Relaxed point defects in LaNi2SnSb (P4/nmm)

Each is one defect in a periodic cell, named by the atoms that it adds and removes. Nearby atoms may have rearranged, and its site needn't be the most stable one. Unless it was free, the lattice is the bulk crystal's, which may come from another functional.

One La vacancy (La9Ni20Sb10Sn10), relaxed in r2SCAN:
49
Lattice="-4.4204 -8.8409 0 -8.8409 4.4204 0 0 8.8409 -10.2779" pbc="T T T"
Ni -5.534 5.392 -10.273
Ni -7.811 7.73 -10.272
Ni -3.157 7.749 -10.267
Ni -5.589 10.048 -10.261
Ni -7.706 3.332 -10.229
Ni -9.983 9.96 -10.238
Sb -5.504 7.725 -9.063
Sb -10.01 7.697 -8.962
Sb -5.471 3.226 -8.938
Sb -9.964 3.388 -8.941
Sb -0.994 7.775 -8.938
La -7.737 1.091 -7.821
La -7.715 5.527 -7.815
La -3.305 5.53 -7.822
La -7.722 9.925 -7.816
Ni -5.527 7.737 -6.509
Ni -9.912 7.77 -6.459
Ni -5.567 -1.142 -6.446
Ni -9.914 3.278 -6.446
Ni -5.563 3.351 -6.446
Sn -3.321 -1.07 -5.201
Sn -5.491 1.105 -5.195
Sn -3.316 3.278 -5.199
Sn -9.984 5.527 -5.204
Sn -5.523 -3.318 -5.109
Sn -7.753 -1.112 -5.124
Sn -9.943 1.091 -5.124
Sn -7.741 3.311 -5.109
Sn -5.526 5.54 -5.127
Sn -7.727 7.734 -5.128
Ni -7.741 -3.339 -3.8
Ni -3.308 -3.298 -3.802
Ni -7.72 1.093 -3.798
Ni -3.317 1.105 -3.775
Ni -7.754 5.53 -3.794
La -5.534 -5.542 -2.477
La -5.529 -1.085 -2.47
La -9.973 3.342 -2.479
La -5.534 3.311 -2.48
La -9.963 -1.112 -2.44
Sb -12.173 -3.319 -1.258
Sb -7.72 -3.321 -1.285
Sb -3.331 -3.286 -1.286
Sb -7.774 1.092 -1.285
Sb -3.363 1.12 -1.261
Ni -5.592 -7.772 -0.011
Ni -3.335 -5.475 -0.025
Ni -9.917 -3.304 -0.026
Ni -7.67 3.274 -0.021

One Ni vacancy (La10Ni19Sb10Sn10), relaxed in r2SCAN:
49
Lattice="-4.4204 -8.8409 0 -8.8409 4.4204 0 0 8.8409 -10.2779" pbc="T T T"
Ni -5.606 1.13 -10.27
Ni -7.699 3.316 -10.274
Ni -3.325 3.334 -10.273
Ni -5.481 5.482 -10.276
Ni -7.724 12.119 -10.273
Sb -9.93 3.284 -9.02
Sb -5.518 3.308 -8.963
Sb -5.506 7.708 -8.992
Sb -9.941 7.767 -9.021
Sb -1.098 7.759 -8.975
La -7.746 5.525 -7.851
La -7.739 1.097 -7.801
La -3.291 1.105 -7.844
La -3.304 5.522 -7.814
La -7.725 9.939 -7.823
Ni -5.529 -1.108 -6.458
Ni -9.939 3.327 -6.484
Ni -5.526 3.32 -6.461
Ni -9.945 7.731 -6.485
Ni -5.527 7.734 -6.475
Sn -5.523 -3.322 -5.137
Sn -7.742 -1.113 -5.128
Sn -3.31 -1.101 -5.15
Sn -9.949 1.105 -5.143
Sn -5.517 1.11 -5.139
Sn -7.736 3.327 -5.136
Sn -3.313 3.313 -5.135
Sn -9.939 5.531 -5.132
Sn -5.53 5.528 -5.137
Sn -7.734 7.724 -5.137
Ni -7.737 -3.322 -3.791
Ni -3.314 -3.319 -3.816
Ni -7.737 1.109 -3.828
Ni -3.311 1.106 -3.804
Ni -7.73 5.524 -3.77
La -5.527 -1.108 -2.469
La -9.955 3.333 -2.463
La -5.524 -5.526 -2.445
La -9.956 -1.126 -2.429
La -5.534 3.339 -2.439
Sb -7.708 -3.308 -1.256
Sb -3.295 -3.302 -1.298
Sb -7.75 1.104 -1.324
Sb -3.361 1.102 -1.289
Sb -12.198 -3.323 -1.233
Ni -7.72 -1.078 -0.005
Ni -3.288 -1.101 0
Ni -5.588 1.057 -0.003
Ni -9.924 1.158 -0.003

One Sn vacancy (La10Ni20Sb10Sn9), relaxed in r2SCAN:
49
Lattice="-4.4204 -8.8409 0 -8.8409 4.4204 0 0 8.8409 -10.2779" pbc="T T T"
Ni -5.589 1.124 -10.262
Ni -7.655 3.322 -10.275
Ni -5.589 5.519 -10.274
Ni -3.24 7.713 -10.274
Sb -9.905 3.325 -9.003
Sb -5.478 3.322 -8.965
Sb -9.894 7.747 -9.012
Sb -5.48 7.727 -8.98
Sb -1.056 7.757 -8.972
La -7.729 1.116 -7.808
La -3.274 1.111 -7.795
La -7.719 5.529 -7.807
La -3.272 5.517 -7.804
La -7.708 9.945 -7.795
Ni -5.51 -1.076 -6.456
Ni -9.959 3.207 -6.52
Ni -5.528 3.316 -6.457
Ni -1.101 3.428 -6.525
Ni -5.546 7.71 -6.461
Sn -5.576 1.141 -5.158
Sn -5.472 5.493 -5.16
Sn -5.488 -3.262 -5.121
Sn -7.742 -1.106 -5.137
Sn -3.237 -1.008 -5.132
Sn -9.98 1.052 -5.123
Sn -3.222 3.232 -5.144
Sn -7.839 3.402 -5.145
Sn -7.828 7.637 -5.137
Ni -7.71 -3.335 -3.819
Ni -3.315 -3.318 -3.819
Ni -7.763 1.123 -3.825
Ni -3.427 1.115 -3.756
Ni -7.628 5.517 -3.761
La -5.55 -5.537 -2.483
La -9.986 -1.122 -2.47
La -5.542 -1.092 -2.471
La -9.976 3.318 -2.482
La -5.55 3.316 -2.481
Sb -12.213 -3.33 -1.28
Sb -7.769 -3.321 -1.302
Sb -3.362 -3.326 -1.306
Sb -7.795 1.101 -1.31
Sb -3.359 1.102 -1.269
Ni -3.265 -5.539 -0.001
Ni -10.008 -3.304 -0.006
Ni -7.652 -1.108 -0.019
Ni -10.014 1.146 -0.006
Ni -5.613 1.099 0.001
Ni -7.681 3.29 -0.003

One Sb vacancy (La10Ni20Sb9Sn10), relaxed in r2SCAN:
49
Lattice="-4.4204 -8.8409 0 -8.8409 4.4204 0 0 8.8409 -10.2779" pbc="T T T"
Ni -3.219 3.381 -10.274
Ni -5.521 5.501 -10.274
Ni -7.848 7.681 -10.266
Ni -9.885 9.842 -10.258
Sb -9.898 3.336 -9.07
Sb -5.501 3.259 -9.059
Sb -1.144 7.719 -9.069
Sb -5.542 7.775 -9.087
Sb -9.955 7.726 -8.888
La -3.329 1.058 -7.903
La -7.682 5.508 -7.867
La -3.348 5.546 -7.867
La -7.728 9.971 -7.868
La -7.743 1.104 -7.826
Ni -5.51 -1.064 -6.509
Ni -9.966 3.322 -6.515
Ni -5.503 3.284 -6.506
Ni -5.514 7.745 -6.534
Ni -1.134 3.278 -6.402
Sn -5.531 -3.3 -5.159
Sn -7.731 -1.112 -5.152
Sn -9.943 1.108 -5.153
Sn -7.735 3.315 -5.165
Sn -5.527 5.524 -5.164
Sn -3.315 -1.074 -5.118
Sn -5.484 1.106 -5.1
Sn -3.333 3.273 -5.085
Sn -9.978 5.5 -5.094
Sn -7.722 7.744 -5.148
Ni -7.749 -3.332 -3.795
Ni -3.309 -3.284 -3.797
Ni -7.711 1.099 -3.803
Ni -7.748 5.526 -3.799
La -5.55 -5.524 -2.434
La -9.942 -1.102 -2.449
La -5.497 -1.097 -2.413
La -9.955 3.339 -2.414
La -5.519 3.295 -2.418
Ni -3.311 1.119 -1.781
Sb -7.752 -3.38 -1.251
Sb -12.225 -3.287 -1.254
Sb -7.669 1.086 -1.252
Sb -3.292 -3.243 -1.25
Ni -5.901 -7.764 -0.188
Ni -7.697 -5.901 -0.172
Ni -3.338 -0.706 -0.185
Ni -5.14 1.145 -0.181
Ni -10.005 -3.22 -0.001
Ni -7.729 3.322 -0.006
